Relaxed structures from a DFT study of gaseous Si(nPr)Cl; name: chloro(propyl)silicon

They can include metastable forms and fragments. An ion may have rearranged or come apart. Learned potentials proposed many of the starting structures.

The neutral form of Si(nPr)Cl (3 C, 1 Cl, 7 H and 1 Si atoms, singlet), relaxed in ωB97X-D3(BJ):
12
pbc="F F F"
Si -0.145 2.255 -0.449
C -0.855 -0.842 0.75
C 0.436 -0.615 -0.033
C 0.288 0.516 -1.053
H -1.118 0.045 1.337
H -1.69 -1.059 0.078
H -0.761 -1.677 1.448
H 1.246 -0.376 0.659
H 0.722 -1.541 -0.544
H -0.455 0.254 -1.817
H 1.233 0.67 -1.603
Cl 1.099 2.369 1.227

The cation of Si(nPr)Cl (3 C, 1 Cl, 7 H and 1 Si atoms, charge +1, doublet), relaxed in ωB97X-D3(BJ):
12
pbc="F F F"
Si 0.067 1.782 0.229
C -1.056 -0.596 0.491
C 0.303 -0.766 -0.187
C 0.632 0.495 -1.01
H -1.091 0.319 1.152
H -1.87 -0.489 -0.227
H -1.294 -1.397 1.193
H 1.083 -0.944 0.555
H 0.28 -1.632 -0.854
H 0.034 0.575 -1.919
H 1.69 0.637 -1.246
Cl 1.223 2.017 1.824

The anion of Si(nPr)Cl (3 C, 1 Cl, 7 H and 1 Si atoms, charge -1, doublet), relaxed in ωB97X-D3(BJ):
12
pbc="F F F"
Si 1.494 -2.295 -0.162
C -1.099 1.186 0.115
C -0.231 0.081 -0.492
C 0.389 -0.858 0.544
H -0.508 1.81 0.795
H -1.531 1.84 -0.652
H -1.924 0.759 0.697
H 0.573 0.53 -1.084
H -0.832 -0.509 -1.196
H -0.411 -1.344 1.125
H 0.981 -0.269 1.258
Cl 3.098 -0.931 -0.949
